Relaxed structures from a DFT study of the Σ83 (735)[11-2] symmetric tilt grain boundary in fcc Al

They can include metastable forms and reference structures, such as a clean host or a free molecule. Learned potentials proposed many of the starting structures, and made any amorphous part.

One form of the boundary (Al62), relaxed in r2SCAN:
62
Lattice="4.8924 0 0 -0.8154 7.4287 0 0 0 28.1372" pbc="T T T"
Al 2.843 5.581 0.121
Al 0.391 4.233 0.561
Al 2.838 2.882 1.014
Al 0.404 1.555 1.452
Al 2.848 0.21 1.894
Al -0.423 6.295 2.326
Al 2.045 4.956 2.721
Al 4.458 3.596 3.201
Al 2.059 2.257 3.706
Al 4.509 0.96 4.084
Al 1.185 7.003 4.508
Al 3.665 5.668 4.993
Al 1.196 4.334 5.23
Al 3.627 3.085 6.098
Al 1.191 1.54 6.496
Al 3.62 0.303 6.554
Al 1.155 3.983 7.774
Al 3.634 5.349 7.893
Al 1.189 6.688 8.458
Al 4.554 0.635 8.985
Al 2.099 1.934 9.284
Al 4.462 3.288 9.826
Al 2.069 4.638 10.256
Al -0.402 5.966 10.66
Al 2.051 7.312 11.111
Al 0.436 1.236 11.565
Al 2.86 2.562 11.999
Al 0.42 3.914 12.437
Al 2.865 5.26 12.879
Al 0.417 6.594 13.307
Al 3.681 0.507 13.762
Al 1.234 1.847 14.189
Al 3.686 3.195 14.629
Al 1.239 4.547 15.083
Al 3.673 5.874 15.521
Al 1.229 7.218 15.962
Al 4.5 1.134 16.395
Al 2.032 2.473 16.79
Al -0.381 3.833 17.27
Al 2.018 5.172 17.775
Al -0.432 6.469 18.153
Al 2.892 0.425 18.577
Al 0.412 1.761 19.062
Al 2.881 3.094 19.299
Al 0.45 4.344 20.166
Al 2.886 5.889 20.565
Al 0.457 7.126 20.622
Al 2.922 3.446 21.843
Al 0.443 2.08 21.962
Al 2.888 0.741 22.526
Al -0.477 6.793 23.054
Al 1.978 5.494 23.352
Al -0.385 4.141 23.895
Al 2.008 2.791 24.325
Al 4.479 1.462 24.729
Al 2.027 0.117 25.18
Al 3.641 6.193 25.634
Al 1.217 4.866 26.067
Al 3.657 3.515 26.505
Al 1.212 2.169 26.948
Al 3.66 0.834 27.375
Al 0.396 6.922 27.83

One form of the boundary (Al62), relaxed in r2SCAN:
62
Lattice="4.8924 0 0 -0.8154 7.4287 0 0 0 28.1372" pbc="T T T"
Al 3.657 3.515 0.044
Al 1.212 2.169 0.487
Al 3.66 0.834 0.914
Al 0.396 6.922 1.369
Al 2.843 5.581 1.797
Al 0.391 4.233 2.237
Al 2.838 2.882 2.69
Al 0.404 1.555 3.129
Al 2.848 0.21 3.57
Al -0.423 6.295 4.003
Al 2.045 4.956 4.397
Al 4.458 3.596 4.877
Al 2.059 2.257 5.382
Al 4.51 0.96 5.76
Al 1.185 7.004 6.184
Al 3.665 5.668 6.669
Al 1.196 4.335 6.907
Al 3.627 3.085 7.774
Al 3.62 0.303 8.23
Al 1.191 1.54 8.172
Al 1.155 3.983 9.451
Al 3.634 5.349 9.57
Al 1.189 6.688 10.134
Al 4.554 0.636 10.662
Al 2.099 1.935 10.96
Al 4.462 3.288 11.503
Al 2.069 4.638 11.932
Al -0.401 5.967 12.336
Al 2.051 7.312 12.788
Al 0.436 1.236 13.242
Al 2.861 2.562 13.675
Al 0.42 3.914 14.113
Al 2.865 5.26 14.555
Al 0.417 6.594 14.983
Al 3.681 0.507 15.438
Al 1.234 1.848 15.866
Al 3.686 3.196 16.306
Al 1.239 4.547 16.759
Al 3.673 5.874 17.197
Al 1.229 7.218 17.639
Al 4.5 1.134 18.071
Al 2.032 2.473 18.466
Al -0.381 3.833 18.946
Al 2.018 5.172 19.451
Al -0.433 6.468 19.829
Al 2.892 0.425 20.253
Al 0.412 1.761 20.738
Al 2.881 3.094 20.975
Al 0.45 4.344 21.843
Al 2.886 5.889 22.241
Al 0.457 7.126 22.299
Al 2.922 3.446 23.519
Al 0.443 2.079 23.638
Al 2.888 0.74 24.203
Al -0.477 6.793 24.73
Al 1.978 5.494 25.029
Al -0.385 4.141 25.571
Al 2.008 2.79 26.001
Al 4.478 1.462 26.405
Al 2.026 0.116 26.856
Al 3.641 6.192 27.31
Al 1.216 4.866 27.744

One form of the boundary (Al62), relaxed in r2SCAN:
62
Lattice="4.8924 0 0 -0.8154 7.4287 0 0 0 28.1373" pbc="T T T"
Al 2.838 4.233 0.023
Al 0.392 2.882 0.476
Al 2.851 1.554 0.915
Al 0.402 0.21 1.356
Al 2.024 6.295 1.788
Al -0.401 4.956 2.183
Al 2.012 3.596 2.663
Al 4.506 2.257 3.168
Al 2.064 0.96 3.546
Al 3.632 7.003 3.97
Al 1.219 5.668 4.455
Al 3.643 4.334 4.693
Al 1.181 3.085 5.56
Al 1.174 0.303 6.016
Al 3.637 1.54 5.958
Al 3.601 3.983 7.237
Al 1.187 5.349 7.356
Al 3.635 6.689 7.92
Al 2.107 0.636 8.447
Al 4.545 1.935 8.746
Al 2.016 3.288 9.289
Al -0.377 4.639 9.718
Al 2.044 5.967 10.122
Al -0.396 7.312 10.574
Al 2.882 1.236 11.027
Al 0.414 2.563 11.461
Al 2.866 3.914 11.899
Al 0.418 5.26 12.341
Al 2.863 6.594 12.769
Al 1.234 0.507 13.224
Al 3.68 1.848 13.651
Al 1.239 3.196 14.091
Al 3.685 4.547 14.545
Al 1.226 5.874 14.983
Al 3.675 7.218 15.425
Al 2.053 1.134 15.857
Al 4.478 2.473 16.252
Al 2.065 3.833 16.732
Al -0.429 5.172 17.237
Al 2.013 6.469 17.615
Al 0.446 0.425 18.039
Al 2.858 1.761 18.524
Al 0.434 3.094 18.761
Al 2.896 4.344 19.629
Al 0.44 5.889 20.027
Al 2.903 7.126 20.084
Al 0.476 3.446 21.305
Al 2.89 2.079 21.424
Al 0.442 0.74 21.988
Al 1.97 6.793 22.516
Al -0.468 5.494 22.815
Al 2.061 4.141 23.357
Al 4.455 2.79 23.787
Al 2.033 1.462 24.191
Al 4.473 0.116 24.642
Al 1.195 6.192 25.096
Al 3.663 4.866 25.53
Al 1.211 3.515 25.968
Al 3.659 2.169 26.41
Al 1.214 0.834 26.837
Al 2.843 6.921 27.292
Al 0.397 5.581 27.72

One form of the boundary (Al126), relaxed in r2SCAN:
126
Lattice="5.7078 -7.4287 0 4.077 7.4287 0 0 0 28.5402" pbc="T T T"
Al 3.956 -2.355 0.112
Al 3.151 5.064 0.102
Al 6.41 -3.707 0.566
Al 5.569 3.716 0.563
Al 3.964 -5.046 0.994
Al 3.146 2.366 1.013
Al 0.73 1.044 1.47
Al 5.606 1.045 1.47
Al 8.077 -0.273 1.793
Al 3.144 -0.28 1.913
Al 5.57 -1.657 2.289
Al 4.743 5.786 2.366
Al 3.103 -2.997 2.68
Al 8.072 -3.012 2.726
Al 5.611 -4.345 3.18
Al 4.726 3.091 3.23
Al 7.259 1.796 3.72
Al 2.375 1.785 3.865
Al 4.82 0.402 4.119
Al 5.657 -6.938 4.156
Al 7.345 -0.888 4.264
Al 2.294 -0.924 4.506
Al 4.61 -2.487 4.884
Al 7.17 -3.419 5.303
Al 6.278 3.867 5.274
Al 3.943 5.294 5.304
Al 5.888 -0.815 6.397
Al 3.419 0.507 6.509
Al 8.287 0.498 6.463
Al 6.652 -5.704 6.712
Al 5.827 1.824 6.935
Al 4.183 -4.202 7.206
Al 3.359 3.203 7.228
Al 5.771 4.557 7.813
Al 6.615 -2.979 7.905
Al 3.369 5.869 8.141
Al 4.138 -1.597 8.267
Al 1.727 -0.223 8.613
Al 6.689 -0.209 8.813
Al 5.034 -6.285 9.072
Al 4.207 1.117 9.135
Al 1.769 2.431 9.522
Al 6.657 2.485 9.536
Al 4.995 -3.643 10.002
Al 4.182 3.797 9.964
Al 2.545 -2.286 10.459
Al 7.471 -2.297 10.455
Al 4.181 6.488 10.832
Al 4.999 -0.951 10.885
Al 2.553 0.387 11.293
Al 7.472 0.414 11.351
Al 5.827 -5.691 11.739
Al 5.011 1.742 11.743
Al 3.377 -4.345 12.203
Al 2.564 3.073 12.184
Al 5.825 -3.003 12.631
Al 4.996 4.419 12.628
Al 3.373 -1.659 13.084
Al 8.269 -1.661 13.081
Al 0.911 -0.329 13.479
Al 5.818 -0.321 13.521
Al 3.377 1.019 13.939
Al 8.271 1.023 13.982
Al 6.633 -5.064 14.372
Al 5.829 2.355 14.382
Al 4.216 -3.716 14.833
Al 3.375 3.707 14.836
Al 6.639 -2.366 15.283
Al 5.821 5.046 15.264
Al 4.179 -1.045 15.74
Al 9.055 -1.044 15.74
Al 1.708 0.273 16.063
Al 6.641 0.28 16.183
Al 5.042 -5.786 16.636
Al 4.215 1.657 16.559
Al 1.713 3.012 16.996
Al 6.682 2.997 16.95
Al 5.058 -3.091 17.5
Al 4.174 4.345 17.45
Al 2.526 -1.796 17.99
Al 7.41 -1.785 18.135
Al 4.965 -0.402 18.389
Al 4.128 6.938 18.426
Al 2.439 0.888 18.534
Al 7.491 0.924 18.776
Al 5.175 2.487 19.154
Al 3.507 -3.867 19.544
Al 5.842 -5.294 19.574
Al 2.615 3.419 19.573
Al 1.498 -0.498 20.733
Al 3.897 0.815 20.667
Al 6.366 -0.507 20.78
Al 3.133 5.704 20.982
Al 3.958 -1.824 21.205
Al 6.426 -3.203 21.498
Al 5.601 4.202 21.476
Al 4.014 -4.557 22.083
Al 3.169 2.979 22.175
Al 6.415 -5.869 22.411
Al 5.647 1.597 22.537
Al 8.058 0.223 22.883
Al 3.096 0.209 23.083
Al 4.751 6.285 23.343
Al 5.578 -1.117 23.405
Al 3.128 -2.485 23.806
Al 8.016 -2.431 23.792
Al 5.603 -3.797 24.234
Al 4.79 3.643 24.272
Al 2.314 2.297 24.725
Al 7.24 2.286 24.729
Al 5.603 -6.488 25.102
Al 4.786 0.951 25.155
Al 2.313 -0.414 25.621
Al 7.232 -0.387 25.564
Al 4.774 -1.742 26.013
Al 3.958 5.691 26.009
Al 7.221 -3.073 26.455
Al 6.407 4.345 26.473
Al 4.789 -4.419 26.898
Al 3.96 3.003 26.902
Al 1.515 1.661 27.351
Al 6.412 1.659 27.354
Al 8.874 0.329 27.749
Al 3.967 0.321 27.791
Al 6.408 -1.019 28.209
Al 1.514 -1.023 28.252

One form of the boundary (Al62), relaxed in r2SCAN:
62
Lattice="4.8924 0 0 -0.8154 7.4287 0 0 0 28.1372" pbc="T T T"
Al 2.843 5.581 0.009
Al 0.391 4.233 0.449
Al 2.838 2.882 0.903
Al 0.404 1.555 1.341
Al 2.848 0.21 1.783
Al -0.423 6.295 2.215
Al 2.045 4.956 2.61
Al 4.458 3.596 3.09
Al 2.059 2.257 3.595
Al 4.51 0.96 3.973
Al 1.185 7.003 4.397
Al 3.665 5.668 4.882
Al 1.196 4.334 5.119
Al 3.627 3.085 5.987
Al 3.62 0.303 6.442
Al 1.191 1.54 6.385
Al 1.155 3.983 7.663
Al 3.634 5.349 7.782
Al 1.189 6.688 8.347
Al 4.554 0.636 8.874
Al 2.099 1.934 9.173
Al 4.462 3.288 9.715
Al 2.069 4.638 10.145
Al -0.402 5.967 10.549
Al 2.051 7.312 11
Al 0.436 1.236 11.454
Al 2.86 2.562 11.887
Al 0.42 3.914 12.326
Al 2.865 5.26 12.768
Al 0.417 6.594 13.195
Al 3.681 0.507 13.65
Al 1.234 1.847 14.078
Al 3.686 3.196 14.518
Al 1.239 4.547 14.971
Al 3.673 5.874 15.41
Al 1.229 7.218 15.851
Al 4.5 1.134 16.284
Al 2.032 2.473 16.678
Al -0.381 3.833 17.158
Al 2.018 5.172 17.663
Al -0.433 6.469 18.041
Al 2.892 0.425 18.466
Al 0.412 1.761 18.951
Al 2.881 3.094 19.188
Al 0.45 4.344 20.055
Al 2.886 5.889 20.453
Al 0.457 7.126 20.511
Al 2.922 3.446 21.732
Al 0.443 2.08 21.851
Al 2.888 0.74 22.415
Al -0.477 6.793 22.943
Al 1.978 5.494 23.241
Al -0.385 4.141 23.784
Al 2.008 2.79 24.213
Al 4.479 1.462 24.618
Al 2.026 0.117 25.069
Al 3.641 6.192 25.523
Al 1.217 4.866 25.956
Al 3.657 3.515 26.394
Al 1.212 2.169 26.837
Al 3.66 0.834 27.264
Al 0.396 6.922 27.719

One form of the boundary (Al60), relaxed in r2SCAN:
60
Lattice="4.8924 0 0 -0.8154 7.4287 0 0 0 27.2214" pbc="T T T"
Al 2.007 1.186 0.415
Al 3.637 7.265 0.864
Al 1.204 5.938 1.308
Al 3.644 4.596 1.745
Al 1.188 3.251 2.178
Al 3.655 1.912 2.571
Al 1.175 0.552 3.051
Al 2.852 6.641 3.558
Al 0.41 5.347 3.935
Al 2.792 3.959 4.362
Al 0.376 2.624 4.839
Al 2.798 1.289 5.079
Al 0.341 0.045 5.952
Al 1.985 5.926 6.344
Al -0.475 4.692 6.402
Al 2.796 0.943 7.62
Al 0.377 2.31 7.739
Al 2.82 3.644 8.306
Al 0.482 5.025 8.824
Al 2.918 6.321 9.125
Al 1.207 0.248 9.665
Al 3.703 1.598 10.1
Al 1.232 2.927 10.504
Al 3.69 4.274 10.951
Al 1.261 5.627 11.406
Al 3.686 6.951 11.84
Al 2.059 0.874 12.281
Al 4.505 2.219 12.715
Al 2.063 3.553 13.149
Al -0.382 4.891 13.59
Al 2.07 6.243 14.026
Al 0.44 0.164 14.474
Al 2.873 1.491 14.919
Al 0.433 2.833 15.356
Al 2.889 4.177 15.789
Al 0.422 5.516 16.182
Al 2.902 6.877 16.662
Al 1.225 0.788 17.169
Al 3.667 2.081 17.546
Al 1.285 3.47 17.973
Al 3.701 4.804 18.45
Al 1.279 6.14 18.69
Al 3.736 7.384 19.562
Al 2.092 1.503 19.955
Al 4.552 2.737 20.013
Al 1.282 6.486 21.23
Al 3.7 5.118 21.35
Al 1.257 3.784 21.916
Al 3.595 2.403 22.434
Al 1.159 1.108 22.735
Al 2.87 7.18 23.276
Al 0.374 5.831 23.711
Al 2.845 4.502 24.115
Al 0.387 3.155 24.561
Al 2.816 1.802 25.016
Al 0.391 0.478 25.45
Al 2.018 6.554 25.892
Al -0.428 5.21 26.326
Al 2.014 3.875 26.76
Al 4.459 2.537 27.2

The cleaved cell (Al60), relaxed in r2SCAN:
60
Lattice="4.8924 0 0 -0.8154 7.4287 0 0 0 40.2214" pbc="T T F"
Al 2.935 1.081 7.031
Al 0.492 2.294 7.406
Al 2.936 3.682 7.868
Al 0.478 4.946 8.25
Al 2.915 6.341 8.546
Al 1.264 0.199 9.087
Al 3.72 1.578 9.607
Al 1.262 2.908 10.041
Al 3.715 4.262 10.468
Al 1.277 5.592 10.855
Al 3.707 6.931 11.282
Al 2.068 0.845 11.737
Al 4.526 2.202 12.207
Al 2.078 3.538 12.649
Al -0.356 4.881 13.073
Al 2.091 6.233 13.504
Al 0.462 0.15 13.958
Al 2.894 1.466 14.409
Al 0.455 2.816 14.851
Al 2.914 4.161 15.282
Al 0.445 5.499 15.674
Al 2.924 6.855 16.151
Al 1.249 0.76 16.66
Al 3.688 2.058 17.031
Al 1.303 3.441 17.471
Al 3.734 4.784 17.936
Al 1.317 6.114 18.181
Al 3.76 7.371 19.024
Al 2.103 1.489 19.436
Al 4.564 2.723 19.51
Al 1.239 6.49 20.723
Al 3.662 5.123 20.836
Al 1.226 3.797 21.424
Al 3.569 2.415 21.929
Al 1.131 1.116 22.231
Al 2.836 7.184 22.762
Al 0.338 5.84 23.211
Al 2.809 4.51 23.608
Al 0.352 3.169 24.058
Al 2.782 1.815 24.509
Al 0.359 0.494 24.944
Al 1.985 6.577 25.38
Al -0.467 5.221 25.826
Al 1.977 3.896 26.259
Al 4.421 2.56 26.716
Al 1.987 1.214 27.139
Al 3.601 7.297 27.575
Al 1.155 5.957 28.013
Al 3.588 4.603 28.485
Al 1.154 3.259 28.936
Al 3.614 1.92 29.367
Al 1.158 0.594 29.75
Al 2.779 6.671 30.181
Al 0.346 5.34 30.611
Al 2.791 3.959 31.135
Al 0.36 2.669 31.67
Al 2.812 1.276 31.976
Al 0.379 0.012 32.351
Al 2.018 6.055 32.821
Al -0.431 4.841 33.191
